Relaxed structures: P63/mmc PtSn(10-10) on Pnma CaZrO3(010)

4 cells of PtSn(10-10) on 3 of CaZrO3(010), with [0001] along [001]; the film is strained by +4.8% and +1.9% in the plane and −3.4% along its normal. The learned potential PET-MAD placed the film on the substrate, for up to three pairs of terminations. DFT then relaxed up to 6 Å on each side of the interface, with the rest of the substrate held and the rest of the film rigid, and the same atoms of each slab alone.

The interface (30 Ca, 90 O, 32 Pt, 32 Sn and 30 Zr atoms), relaxed in r2SCAN+rVV10:
214
Lattice="5.572 0 0 0 17.2966 0 0 0 46.08" pbc="T T F"
O 3.847 1.101 6.886
O 4.512 3.982 6.884
O 3.847 6.866 6.886
O 4.512 9.748 6.884
O 3.847 12.632 6.886
O 4.512 15.514 6.884
Zr 5.446 0.007 7.309
Zr 2.91 2.891 7.309
Zr 5.446 5.772 7.309
Zr 2.91 8.656 7.309
Zr 5.446 11.538 7.309
Zr 2.91 14.422 7.309
O 1.19 1.575 7.665
O 1.596 4.459 7.665
O 1.19 7.341 7.665
O 1.596 10.224 7.665
O 1.19 13.107 7.665
O 1.596 15.99 7.665
Ca 2.647 0.253 9.104
Ca 0.138 3.136 9.105
Ca 2.647 6.018 9.104
Ca 0.138 8.901 9.105
Ca 2.647 11.784 9.104
Ca 0.138 14.667 9.105
O 3.409 2.646 9.221
O 4.949 5.529 9.221
O 3.409 8.411 9.221
O 4.949 11.294 9.221
O 3.409 14.177 9.221
O 4.949 17.06 9.221
O 1.104 1.714 10.744
O 1.682 4.597 10.744
O 1.104 7.48 10.744
O 1.682 10.362 10.744
O 1.104 13.245 10.744
O 1.682 16.128 10.744
Zr 2.782 2.864 11.228
Zr 0.004 5.747 11.229
Zr 2.782 8.63 11.228
Zr 0.004 11.513 11.229
Zr 2.782 14.395 11.228
Zr 0.004 17.278 11.229
O 3.882 1.151 11.672
O 4.475 4.034 11.672
O 3.882 6.916 11.672
O 4.475 9.799 11.672
O 3.882 12.682 11.672
O 4.475 15.565 11.672
O 0.597 0.239 13.218
Ca 5.497 2.581 13.218
O 2.189 3.122 13.218
Ca 2.861 5.464 13.218
O 0.597 6.004 13.218
Ca 5.497 8.346 13.218
O 2.189 8.887 13.218
Ca 2.861 11.229 13.218
O 0.597 11.77 13.218
Ca 5.497 14.112 13.218
O 2.189 14.653 13.218
Ca 2.861 16.995 13.218
O 3.882 1.151 14.764
O 4.475 4.034 14.764
O 3.882 6.916 14.764
O 4.475 9.799 14.764
O 3.882 12.682 14.764
O 4.475 15.565 14.764
Zr 0 0 15.218
Zr 2.786 2.883 15.218
Zr 0 5.766 15.218
Zr 2.786 8.648 15.218
Zr 0 11.531 15.218
Zr 2.786 14.414 15.218
O 1.096 1.732 15.672
O 1.69 4.615 15.672
O 1.096 7.497 15.672
O 1.69 10.38 15.672
O 1.096 13.263 15.672
O 1.69 16.146 15.672
Ca 2.711 0.302 17.217
O 3.383 2.644 17.217
Ca 0.075 3.185 17.217
O 4.975 5.527 17.217
Ca 2.711 6.067 17.217
O 3.383 8.409 17.217
Ca 0.075 8.95 17.217
O 4.975 11.292 17.217
Ca 2.711 11.833 17.217
O 3.383 14.175 17.217
Ca 0.075 14.716 17.217
O 4.975 17.058 17.217
O 1.096 1.732 18.763
O 1.69 4.615 18.763
O 1.096 7.497 18.763
O 1.69 10.38 18.763
O 1.096 13.263 18.763
O 1.69 16.146 18.763
Zr 0 0 19.217
Zr 2.786 2.883 19.217
Zr 0 5.766 19.217
Zr 2.786 8.648 19.217
Zr 0 11.531 19.217
Zr 2.786 14.414 19.217
O 3.882 1.151 19.671
O 4.475 4.034 19.671
O 3.882 6.916 19.671
O 4.475 9.799 19.671
O 3.882 12.682 19.671
O 4.475 15.565 19.671
Ca 5.523 2.57 21.169
O 2.189 3.088 21.214
Ca 2.862 5.462 21.178
O 0.637 6.04 21.181
Ca 5.508 8.352 21.201
Ca 2.835 11.219 21.169
O 0.597 11.736 21.214
Ca 5.496 14.11 21.178
O 2.149 14.688 21.181
Ca 2.849 17.001 21.202
O 0.571 0.239 21.255
O 2.215 8.888 21.256
O 4.5 4.008 22.653
O 3.872 6.894 22.706
O 3.86 12.658 22.651
O 4.488 15.541 22.709
O 3.852 1.103 22.836
O 4.509 9.751 22.837
Zr 2.863 2.909 23.192
Zr 5.571 5.798 23.223
Zr 5.495 11.557 23.191
Zr 2.787 14.445 23.223
Zr 2.813 8.616 23.28
Zr 5.546 17.263 23.28
O 1.699 4.57 23.635
O 1.088 13.218 23.635
O 1.141 1.677 23.778
O 1.134 7.482 23.767
O 1.646 10.326 23.779
O 1.654 16.132 23.765
Ca 2.692 0.462 25.123
Ca 0.22 3.293 25.102
O 4.988 5.39 25.051
Ca 2.828 5.945 25.082
Ca 0.095 9.111 25.121
Ca 2.563 11.942 25.109
O 3.367 14.038 25.052
Ca 5.527 14.592 25.079
O 3.477 2.788 25.203
O 3.562 8.182 25.226
O 4.882 11.438 25.202
O 4.798 16.83 25.226
Sn 3.777 3.28 27.329
Sn 4.589 11.928 27.328
Sn 3.96 7.779 27.383
Sn 4.407 16.429 27.383
Pt 5.434 5.489 28.018
Pt 2.934 14.137 28.016
Pt 5.552 1.392 28.143
Pt 2.652 5.548 28.1
Pt 2.815 10.04 28.142
Pt 0.143 14.197 28.098
Pt 2.706 1.059 28.207
Pt 0.089 9.707 28.205
Sn 1.294 3.443 29.139
Sn 1.339 7.605 29.129
Sn 1.501 12.092 29.139
Sn 1.457 16.252 29.129
Sn 4.146 14.171 30.45
Sn 4.208 1.203 30.523
Sn 4.22 5.522 30.451
Sn 4.16 9.851 30.522
Pt 0.005 3.364 31.542
Pt 2.785 3.38 31.469
Pt 0.002 7.695 31.516
Pt 2.784 7.66 31.488
Pt 0.011 12.028 31.468
Pt 2.791 12.013 31.542
Pt 0.011 16.308 31.487
Pt 2.793 16.343 31.516
Sn 1.398 1.201 32.569
Sn 1.398 5.525 32.569
Sn 1.398 9.849 32.569
Sn 1.398 14.174 32.569
Sn 4.185 3.362 33.87
Sn 4.185 7.686 33.87
Sn 4.185 12.011 33.87
Sn 4.185 16.335 33.87
Pt 0.004 1.197 34.926
Pt 2.792 1.2 34.928
Pt 0.004 5.521 34.926
Pt 2.792 5.524 34.928
Pt 0.004 9.845 34.926
Pt 2.792 9.848 34.928
Pt 0.004 14.169 34.926
Pt 2.792 14.172 34.928
Sn 1.399 3.362 35.963
Sn 1.399 7.686 35.963
Sn 1.399 12.011 35.963
Sn 1.399 16.335 35.963
Sn 4.188 1.195 37.3
Sn 4.188 5.519 37.3
Sn 4.188 9.844 37.3
Sn 4.188 14.168 37.3
Pt 2.808 3.357 38.268
Pt 5.564 3.354 38.27
Pt 2.808 7.681 38.268
Pt 5.564 7.678 38.27
Pt 2.808 12.005 38.268
Pt 5.564 12.002 38.27
Pt 2.808 16.329 38.268
Pt 5.564 16.326 38.27
Sn 1.403 1.196 39.174
Sn 1.403 5.52 39.174
Sn 1.403 9.845 39.174
Sn 1.403 14.169 39.174

The strained slab of P63/mmc PtSn(10-10) alone (32 Pt and 32 Sn atoms), relaxed in r2SCAN+rVV10:
64
Lattice="5.572 0 0 0 17.2966 0 0 0 25.6" pbc="T T F"
Sn 4.184 3.348 6.807
Sn 4.184 7.672 6.807
Sn 4.184 11.996 6.807
Sn 4.184 16.32 6.807
Pt 0.002 1.186 7.812
Pt 2.794 1.186 7.812
Pt 0.002 5.51 7.812
Pt 2.794 5.51 7.812
Pt 0.002 9.834 7.812
Pt 2.794 9.834 7.812
Pt 0.002 14.158 7.812
Pt 2.794 14.158 7.812
Sn 1.398 3.348 8.673
Sn 1.398 7.672 8.673
Sn 1.398 11.996 8.673
Sn 1.398 16.32 8.673
Sn 4.184 1.188 10.097
Sn 4.184 5.512 10.097
Sn 4.184 9.836 10.097
Sn 4.184 14.161 10.097
Pt 0.015 3.351 11.092
Pt 2.78 3.351 11.093
Pt 0.015 7.675 11.092
Pt 2.78 7.675 11.093
Pt 0.015 11.999 11.092
Pt 2.78 11.999 11.093
Pt 0.015 16.323 11.092
Pt 2.78 16.323 11.093
Sn 1.397 1.189 12.151
Sn 1.397 5.513 12.151
Sn 1.397 9.837 12.151
Sn 1.397 14.162 12.151
Sn 4.184 3.35 13.451
Sn 4.184 7.675 13.451
Sn 4.184 11.999 13.451
Sn 4.184 16.323 13.451
Pt 0.003 1.185 14.507
Pt 2.791 1.188 14.509
Pt 0.003 5.509 14.507
Pt 2.791 5.512 14.509
Pt 0.003 9.833 14.507
Pt 2.791 9.836 14.509
Pt 0.003 14.158 14.507
Pt 2.791 14.16 14.509
Sn 1.399 3.35 15.544
Sn 1.399 7.675 15.544
Sn 1.399 11.999 15.544
Sn 1.399 16.323 15.544
Sn 4.187 1.183 16.881
Sn 4.187 5.507 16.881
Sn 4.187 9.832 16.881
Sn 4.187 14.156 16.881
Pt 2.808 3.345 17.85
Pt 2.808 7.669 17.85
Pt 2.808 11.993 17.85
Pt 2.808 16.317 17.85
Pt 5.564 3.342 17.852
Pt 5.564 7.666 17.852
Pt 5.564 11.99 17.852
Pt 5.564 16.314 17.852
Sn 1.402 1.184 18.755
Sn 1.402 5.508 18.755
Sn 1.402 9.832 18.755
Sn 1.402 14.157 18.755

The interface (30 Ca, 90 O, 32 Pt, 32 Sn and 30 Zr atoms), relaxed in r2SCAN+rVV10:
214
Lattice="5.572 0 0 0 17.2966 0 0 0 46.08" pbc="T T F"
O 3.321 2.58 6.969
O 5.037 5.459 6.969
O 3.321 8.345 6.969
O 5.037 11.225 6.969
O 3.321 14.111 6.969
O 5.037 16.99 6.969
Ca 2.929 0.346 7.148
Ca 5.432 3.229 7.149
Ca 2.929 6.112 7.148
Ca 5.432 8.995 7.149
Ca 2.929 11.877 7.148
Ca 5.432 14.76 7.149
O 1.045 1.763 8.489
O 1.741 4.645 8.487
O 1.045 7.529 8.489
O 1.741 10.41 8.487
O 1.045 13.294 8.489
O 1.741 16.176 8.487
Zr 0.021 0.01 8.905
Zr 2.767 2.892 8.905
Zr 0.021 5.776 8.905
Zr 2.767 8.657 8.905
Zr 0.021 11.541 8.905
Zr 2.767 14.423 8.905
O 3.823 1.065 9.328
O 4.538 3.946 9.325
O 3.823 6.83 9.328
O 4.538 9.712 9.325
O 3.823 12.596 9.328
O 4.538 15.477 9.325
O 0.596 0.247 10.947
O 2.19 3.131 10.947
O 0.596 6.013 10.947
O 2.19 8.896 10.947
O 0.596 11.778 10.947
O 2.19 14.662 10.947
Ca 5.514 2.579 10.953
Ca 2.843 5.461 10.953
Ca 5.514 8.345 10.953
Ca 2.843 11.227 10.953
Ca 5.514 14.11 10.953
Ca 2.843 16.992 10.953
O 3.882 1.151 12.477
O 4.475 4.034 12.477
O 3.882 6.916 12.477
O 4.475 9.799 12.477
O 3.882 12.682 12.477
O 4.475 15.565 12.477
Zr 0 0 12.931
Zr 2.786 2.883 12.931
Zr 0 5.766 12.931
Zr 2.786 8.648 12.931
Zr 0 11.531 12.931
Zr 2.786 14.414 12.931
O 1.096 1.732 13.385
O 1.69 4.615 13.385
O 1.096 7.497 13.385
O 1.69 10.38 13.385
O 1.096 13.263 13.385
O 1.69 16.146 13.385
Ca 2.711 0.302 14.931
O 3.383 2.644 14.931
Ca 0.075 3.185 14.931
O 4.975 5.527 14.931
Ca 2.711 6.067 14.931
O 3.383 8.409 14.931
Ca 0.075 8.95 14.931
O 4.975 11.292 14.931
Ca 2.711 11.833 14.931
O 3.383 14.175 14.931
Ca 0.075 14.716 14.931
O 4.975 17.058 14.931
O 1.096 1.732 16.476
O 1.69 4.615 16.476
O 1.096 7.497 16.476
O 1.69 10.38 16.476
O 1.096 13.263 16.476
O 1.69 16.146 16.476
Zr 0 0 16.93
Zr 2.786 2.883 16.93
Zr 0 5.766 16.93
Zr 2.786 8.648 16.93
Zr 0 11.531 16.93
Zr 2.786 14.414 16.93
O 3.882 1.151 17.384
O 4.475 4.034 17.384
O 3.882 6.916 17.384
O 4.475 9.799 17.384
O 3.882 12.682 17.384
O 4.475 15.565 17.384
O 0.597 0.239 18.93
Ca 5.497 2.581 18.93
O 2.189 3.122 18.93
Ca 2.861 5.464 18.93
O 0.597 6.004 18.93
Ca 5.497 8.346 18.93
O 2.189 8.887 18.93
Ca 2.861 11.229 18.93
O 0.597 11.77 18.93
Ca 5.497 14.112 18.93
O 2.189 14.653 18.93
Ca 2.861 16.995 18.93
O 3.886 1.152 20.449
O 4.473 9.8 20.448
O 4.482 4.027 20.491
O 3.9 6.93 20.482
O 3.876 12.675 20.491
O 4.458 15.578 20.482
Zr 5.569 0 20.921
Zr 2.774 2.865 20.924
Zr 0.029 5.747 20.908
Zr 2.79 8.649 20.921
Zr 0.013 11.513 20.924
Zr 2.757 14.395 20.908
O 1.733 4.64 21.335
O 1.054 13.288 21.335
O 1.069 1.738 21.358
O 1.121 7.503 21.385
O 1.718 10.386 21.358
O 1.665 16.151 21.385
O 3.336 2.555 22.912
O 5.009 5.63 22.895
Ca 2.736 6.079 22.919
O 5.023 11.203 22.912
O 3.35 14.278 22.895
Ca 0.051 14.727 22.919
Ca 2.691 0.239 23.004
Ca 0.038 3.071 22.98
O 3.372 8.456 23.006
Ca 0.096 8.887 23.006
Ca 2.75 11.72 22.98
O 4.987 17.105 23.006
O 1.644 4.502 24.26
O 1.144 13.151 24.26
O 1.223 7.339 24.44
O 1.565 15.988 24.439
O 1.24 1.561 24.485
O 1.548 10.21 24.485
Zr 0.038 5.677 24.811
Zr 2.749 14.326 24.812
Zr 2.812 2.981 24.864
O 4.554 3.936 24.909
Zr 5.548 11.63 24.864
O 3.806 12.585 24.91
Zr 0.043 17.287 24.95
Zr 2.745 8.639 24.95
O 3.915 6.81 25.283
O 4.446 15.457 25.282
O 3.97 1.217 25.368
O 4.391 9.865 25.368
Sn 4.217 1.779 27.415
Sn 3.963 6.261 27.363
Sn 4.149 10.426 27.415
Sn 4.403 14.909 27.361
Pt 2.734 3.931 27.921
Pt 0.06 12.579 27.92
Pt 5.543 4.133 27.958
Pt 2.823 12.782 27.958
Pt 2.675 8.393 28.193
Pt 0.119 17.041 28.191
Pt 5.542 8.288 28.274
Pt 2.824 16.936 28.274
Sn 1.396 1.938 29.058
Sn 1.373 6.109 29.069
Sn 1.399 10.587 29.059
Sn 1.421 14.757 29.068
Sn 4.191 4.023 30.378
Sn 4.175 12.671 30.378
Sn 4.181 8.341 30.561
Sn 4.185 16.989 30.56
Pt 0.01 1.87 31.449
Pt 2.783 6.157 31.447
Pt 2.785 10.519 31.449
Pt 0.012 14.805 31.446
Pt 2.788 1.885 31.467
Pt 0.006 6.162 31.482
Pt 0.007 10.534 31.466
Pt 2.789 14.811 31.483
Sn 1.398 4.018 32.528
Sn 1.398 8.342 32.528
Sn 1.398 12.667 32.528
Sn 1.398 16.991 32.528
Sn 4.185 1.855 33.828
Sn 4.185 6.18 33.828
Sn 4.185 10.504 33.828
Sn 4.185 14.828 33.828
Pt 0.003 4.014 34.884
Pt 2.791 4.017 34.886
Pt 0.003 8.338 34.884
Pt 2.791 8.341 34.886
Pt 0.003 12.663 34.884
Pt 2.791 12.665 34.886
Pt 0.003 16.987 34.884
Pt 2.791 16.99 34.886
Sn 1.399 1.855 35.921
Sn 1.399 6.18 35.921
Sn 1.399 10.504 35.921
Sn 1.399 14.828 35.921
Sn 4.188 4.013 37.258
Sn 4.188 8.337 37.258
Sn 4.188 12.661 37.258
Sn 4.188 16.985 37.258
Pt 2.808 1.85 38.227
Pt 5.564 1.847 38.229
Pt 2.808 6.174 38.227
Pt 5.564 6.171 38.229
Pt 2.808 10.498 38.227
Pt 5.564 10.495 38.229
Pt 2.808 14.822 38.227
Pt 5.564 14.819 38.229
Sn 1.402 4.014 39.132
Sn 1.402 8.338 39.132
Sn 1.402 12.662 39.132
Sn 1.402 16.986 39.132
